Relaxed structures: I4/mmm TiGa3(001) on Fm-3m TbN(100)

4 cells of TiGa3(001) on 5 of TbN(100), with [010] along [01-3]; the film is strained by +3.6% and +3.6% in the plane and −2.1% along its normal. The learned potential PET-MAD placed the film on the substrate, for up to three pairs of terminations. DFT then relaxed up to 6 Å on each side of the interface, with the rest of the substrate held and the rest of the film rigid, and the same atoms of each slab alone.

The interface (36 Ga, 45 N, 45 Tb and 12 Ti atoms), relaxed in r2SCAN+rVV10:
138
Lattice="3.4758 6.9516 0 -6.9516 3.4758 0 0 0 46.08" pbc="T T F"
N -1.743 1.734 6.735
Tb -3.476 3.474 6.702
Tb 0 3.474 6.702
N -5.219 5.21 6.735
N -1.743 5.21 6.735
N 1.733 5.21 6.735
Tb -3.476 6.95 6.702
Tb 0 6.95 6.702
N -1.743 8.686 6.735
Tb -3.476 10.425 6.702
Tb -1.734 1.739 9.075
N -3.481 3.474 9.058
N -0.005 3.474 9.058
Tb -5.21 5.214 9.075
Tb -1.734 5.214 9.075
Tb 1.742 5.214 9.075
N -3.481 6.95 9.058
N -0.005 6.95 9.058
N 3.47 6.95 9.058
Tb -1.734 8.69 9.075
Tb 0 0 11.518
N -1.738 1.738 11.518
Tb -3.476 3.476 11.518
Tb 0 3.476 11.518
N -5.214 5.214 11.518
N -1.738 5.214 11.518
N 1.738 5.214 11.518
Tb -3.476 6.952 11.518
Tb 0 6.952 11.518
N -1.738 8.69 11.518
N 0 0 13.975
Tb -1.738 1.738 13.975
N -3.476 3.476 13.975
N 0 3.476 13.975
Tb -5.214 5.214 13.975
Tb -1.738 5.214 13.975
Tb 1.738 5.214 13.975
N -3.476 6.952 13.975
N 0 6.952 13.975
Tb -1.738 8.69 13.975
Tb 0 0 16.433
N -1.738 1.738 16.433
Tb -3.476 3.476 16.433
Tb 0 3.476 16.433
N -5.214 5.214 16.433
N -1.738 5.214 16.433
N 1.738 5.214 16.433
Tb -3.476 6.952 16.433
Tb 0 6.952 16.433
N -1.738 8.69 16.433
N 0 0 18.891
Tb -1.738 1.738 18.891
N -3.476 3.476 18.891
N 0 3.476 18.891
Tb -5.214 5.214 18.891
Tb -1.738 5.214 18.891
Tb 1.738 5.214 18.891
N -3.476 6.952 18.891
N 0 6.952 18.891
Tb -1.738 8.69 18.891
Tb 0 0 21.349
N -1.738 1.738 21.349
Tb -3.476 3.476 21.349
Tb 0 3.476 21.349
N -5.214 5.214 21.349
N -1.738 5.214 21.349
N 1.738 5.214 21.349
Tb -3.476 6.952 21.349
Tb 0 6.952 21.349
N -1.738 8.69 21.349
Tb -1.725 1.732 23.755
N -3.446 3.442 23.811
N 0.025 3.487 23.823
Tb -5.209 5.216 23.791
Tb -1.742 5.22 23.769
Tb 1.744 5.249 23.756
N -3.524 6.965 23.819
N 0.023 6.99 23.848
Tb -1.765 8.691 23.789
N 3.437 6.954 23.851
N -1.735 5.225 26.042
N -1.865 8.604 26.147
Tb -3.452 3.464 26.166
Tb 0.059 3.552 26.156
N -5.106 5.079 26.151
Tb -3.513 6.879 26.239
Tb -0.15 7.035 26.228
Tb -6.858 3.461 26.298
N -1.555 1.885 26.548
N 1.593 5.362 26.558
Ga -1.75 5.111 28.131
Ti -1.282 2.171 28.465
Ti 1.258 5.582 28.47
Ti -4.331 4.245 28.979
Ga -5.332 6.612 29.001
Ti -2.602 7.659 29.021
Ga -0.141 8.43 29.082
Ga -3.435 10.273 29.227
Ga -2.567 3.311 30.917
Ga -0.015 4.162 30.916
Ga -3.38 5.858 30.967
Ga -0.891 6.672 30.97
Ga 1.694 7.609 30.985
Ga -4.316 8.407 31.021
Ga -6.015 5.03 31.052
Ga -1.687 9.369 31.095
Ga -0.847 2.397 33.068
Ti -1.696 4.981 33.114
Ga 0.898 5.859 33.088
Ti -5.19 6.735 33.137
Ti 0.041 8.466 33.133
Ga -4.295 4.13 33.164
Ga -2.575 7.593 33.169
Ti -3.463 10.222 33.156
Ga -2.588 3.263 35.286
Ga 0.019 4.131 35.287
Ga -6.064 5 35.286
Ga -3.457 5.869 35.287
Ga -0.851 6.738 35.286
Ga 1.757 7.607 35.287
Ga -4.326 8.476 35.286
Ga -1.719 9.345 35.287
Ti -0.855 2.388 37.354
Ti -4.33 4.126 37.354
Ga -1.721 4.997 37.41
Ti 0.883 5.863 37.354
Ga -5.197 6.735 37.41
Ti -2.593 7.601 37.354
Ga 0.017 8.473 37.41
Ga -3.459 10.21 37.41
Ga -2.592 3.268 39.503
Ga 0.018 4.132 39.505
Ga -6.068 5.006 39.503
Ga -3.458 5.87 39.505
Ga -0.854 6.744 39.503
Ga 1.756 7.608 39.505
Ga -4.33 8.482 39.503
Ga -1.72 9.346 39.505

The strained slab of I4/mmm TiGa3(001) alone (36 Ga and 12 Ti atoms), relaxed in r2SCAN+rVV10:
48
Lattice="3.4758 6.9516 0 -6.9516 3.4758 0 0 0 24" pbc="T T F"
Ga -1.716 5.015 6.675
Ga -5.192 6.754 6.666
Ga 0.021 8.492 6.669
Ga -3.454 10.228 6.674
Ti -0.847 2.409 6.965
Ti -4.324 4.149 6.965
Ti 0.89 5.886 6.965
Ti -2.586 7.622 6.965
Ga -2.585 3.28 8.954
Ga 0.023 4.148 8.954
Ga -6.061 5.018 8.954
Ga -3.455 5.887 8.954
Ga -0.848 6.755 8.954
Ga 1.76 7.624 8.954
Ga -4.324 8.493 8.954
Ga -1.716 9.362 8.954
Ga -0.848 2.41 11.076
Ga -4.324 4.148 11.076
Ga 0.889 5.886 11.076
Ga -2.586 7.624 11.077
Ti -1.718 5.016 11.163
Ti -5.193 6.755 11.167
Ti 0.02 8.493 11.167
Ti -3.455 10.23 11.163
Ga -2.585 3.281 13.279
Ga 0.022 4.15 13.28
Ga -6.061 5.019 13.279
Ga -3.453 5.888 13.28
Ga -0.847 6.756 13.279
Ga 1.76 7.625 13.28
Ga -4.323 8.494 13.279
Ga -1.715 9.363 13.28
Ti -0.851 2.406 15.347
Ti -4.327 4.144 15.347
Ti 0.887 5.882 15.347
Ti -2.589 7.62 15.347
Ga -1.718 5.015 15.403
Ga -5.194 6.753 15.403
Ga 0.02 8.491 15.403
Ga -3.456 10.229 15.403
Ga -2.589 3.286 17.496
Ga 0.021 4.151 17.497
Ga -6.065 5.024 17.496
Ga -3.455 5.888 17.497
Ga -0.851 6.762 17.496
Ga 1.759 7.626 17.497
Ga -4.327 8.5 17.496
Ga -1.717 9.364 17.497

The interface (36 Ga, 45 N, 45 Tb and 12 Ti atoms), relaxed in r2SCAN+rVV10:
138
Lattice="3.4758 6.9516 0 -6.9516 3.4758 0 0 0 46.08" pbc="T T F"
N -1.743 1.734 6.695
Tb -3.476 3.474 6.661
Tb 0 3.474 6.661
N -5.219 5.21 6.695
N -1.743 5.21 6.695
N 1.733 5.21 6.695
Tb -3.476 6.95 6.661
Tb 0 6.95 6.661
N -1.743 8.686 6.695
Tb -3.476 10.425 6.661
Tb -1.734 1.739 9.034
N -3.481 3.474 9.018
N -0.005 3.474 9.018
Tb -5.21 5.214 9.034
Tb -1.734 5.214 9.034
Tb 1.742 5.214 9.034
N -3.481 6.95 9.018
N -0.005 6.95 9.018
N 3.47 6.95 9.018
Tb -1.734 8.69 9.034
Tb 0 0 11.477
N -1.738 1.738 11.477
Tb -3.476 3.476 11.477
Tb 0 3.476 11.477
N -5.214 5.214 11.477
N -1.738 5.214 11.477
N 1.738 5.214 11.477
Tb -3.476 6.952 11.477
Tb 0 6.952 11.477
N -1.738 8.69 11.477
N 0 0 13.935
Tb -1.738 1.738 13.935
N -3.476 3.476 13.935
N 0 3.476 13.935
Tb -5.214 5.214 13.935
Tb -1.738 5.214 13.935
Tb 1.738 5.214 13.935
N -3.476 6.952 13.935
N 0 6.952 13.935
Tb -1.738 8.69 13.935
Tb 0 0 16.393
N -1.738 1.738 16.393
Tb -3.476 3.476 16.393
Tb 0 3.476 16.393
N -5.214 5.214 16.393
N -1.738 5.214 16.393
N 1.738 5.214 16.393
Tb -3.476 6.952 16.393
Tb 0 6.952 16.393
N -1.738 8.69 16.393
N 0 0 18.851
Tb -1.738 1.738 18.851
N -3.476 3.476 18.851
N 0 3.476 18.851
Tb -5.214 5.214 18.851
Tb -1.738 5.214 18.851
Tb 1.738 5.214 18.851
N -3.476 6.952 18.851
N 0 6.952 18.851
Tb -1.738 8.69 18.851
Tb 0 0 21.309
N -1.738 1.738 21.309
Tb -3.476 3.476 21.309
Tb 0 3.476 21.309
N -5.214 5.214 21.309
N -1.738 5.214 21.309
N 1.738 5.214 21.309
Tb -3.476 6.952 21.309
Tb 0 6.952 21.309
N -1.738 8.69 21.309
Tb -1.738 8.691 23.715
N -0.006 0.011 23.789
Tb -1.727 1.738 23.756
N -3.465 3.482 23.788
N 0 3.475 23.791
Tb -5.213 5.225 23.756
Tb -1.738 5.203 23.756
Tb 1.727 5.214 23.757
N -3.488 6.945 23.787
N 0.007 6.94 23.786
N -1.74 8.688 25.991
N -1.691 1.706 26.197
Tb -3.534 3.45 26.174
Tb 0.001 3.472 26.193
N -1.768 5.162 26.195
N 1.686 5.243 26.198
N -5.182 5.262 26.201
Tb -3.416 6.983 26.174
Tb -0.029 7.012 26.171
Tb -3.447 10.369 26.178
Ga -1.538 1.885 28.264
Ga -1.58 5 28.261
Ga 1.504 5.07 28.269
Ga -5.345 5.435 28.273
Ga -4.243 3.244 29.043
Ga -0.216 7.671 29.049
Ga -3.278 9.65 29.046
Ga -2.748 7.132 29.053
Ti -0.013 3.455 30.013
Ti -3.487 5.186 30.749
Ti 1.729 6.925 30.748
Ga -2.53 2.603 30.975
Ga -6.116 4.41 30.973
Ga -0.859 5.968 30.987
Ga -4.447 7.773 30.986
Ti -1.75 8.664 31.015
Ga -0.888 1.683 33.004
Ga -4.35 3.475 32.98
Ga -1.78 4.327 33.007
Ga 0.868 5.22 33.01
Ga -5.194 6.046 33.007
Ga -2.624 6.903 32.983
Ga 0.014 7.791 32.981
Ga -3.509 9.541 32.982
Ti -2.618 2.582 35.086
Ti -6.094 4.32 35.086
Ti -0.88 6.058 35.086
Ti -4.356 7.796 35.086
Ga -0.011 3.453 35.16
Ga -3.487 5.191 35.16
Ga 1.727 6.928 35.16
Ga -1.749 8.666 35.16
Ga -0.871 1.71 37.292
Ga -4.347 3.447 37.292
Ga -1.745 4.319 37.292
Ga 0.867 5.185 37.292
Ga -5.221 6.057 37.292
Ga -2.609 6.923 37.292
Ga -0.007 7.795 37.292
Ga -3.483 9.533 37.292
Ti -0.007 3.442 39.317
Ti -3.483 5.18 39.317
Ti 1.731 6.918 39.317
Ti -1.745 8.656 39.317
Ga -2.616 2.569 39.502
Ga -6.092 4.307 39.502
Ga -0.878 6.045 39.502
Ga -4.354 7.783 39.502

The strained slab of I4/mmm TiGa3(001) alone (36 Ga and 12 Ti atoms), relaxed in r2SCAN+rVV10:
48
Lattice="3.4758 6.9516 0 -6.9516 3.4758 0 0 0 24" pbc="T T F"
Ga -0.879 1.717 6.668
Ga -4.355 3.454 6.667
Ga -1.749 4.324 6.668
Ga 0.858 5.192 6.668
Ga -5.224 6.062 6.668
Ga -2.618 6.93 6.668
Ga -0.011 7.8 6.668
Ga -3.486 9.538 6.668
Ti -0.011 3.454 8.695
Ti -3.487 5.192 8.695
Ti 1.726 6.93 8.695
Ti -1.749 8.668 8.695
Ga -2.618 2.586 8.787
Ga -6.094 4.323 8.787
Ga -0.881 6.061 8.787
Ga -4.356 7.799 8.787
Ga -0.88 1.716 10.836
Ga -4.356 3.454 10.836
Ga -1.749 4.323 10.836
Ga 0.858 5.192 10.836
Ga -5.225 6.061 10.836
Ga -2.618 6.93 10.836
Ga -0.012 7.799 10.836
Ga -3.487 9.537 10.836
Ti -2.619 2.586 12.951
Ga -0.012 3.456 13.025
Ti -6.095 4.324 12.951
Ga -3.488 5.194 13.025
Ti -0.882 6.062 12.951
Ga 1.726 6.932 13.025
Ti -4.357 7.8 12.951
Ga -1.75 8.67 13.025
Ga -0.872 1.713 15.157
Ga -4.348 3.451 15.157
Ga -1.746 4.323 15.157
Ga 0.866 5.189 15.157
Ga -5.222 6.061 15.157
Ga -2.61 6.927 15.157
Ga -0.008 7.799 15.157
Ga -3.484 9.537 15.157
Ti -0.008 3.446 17.183
Ti -3.484 5.184 17.183
Ti 1.73 6.922 17.183
Ti -1.746 8.66 17.183
Ga -2.617 2.573 17.367
Ga -6.093 4.311 17.367
Ga -0.879 6.049 17.367
Ga -4.355 7.787 17.367
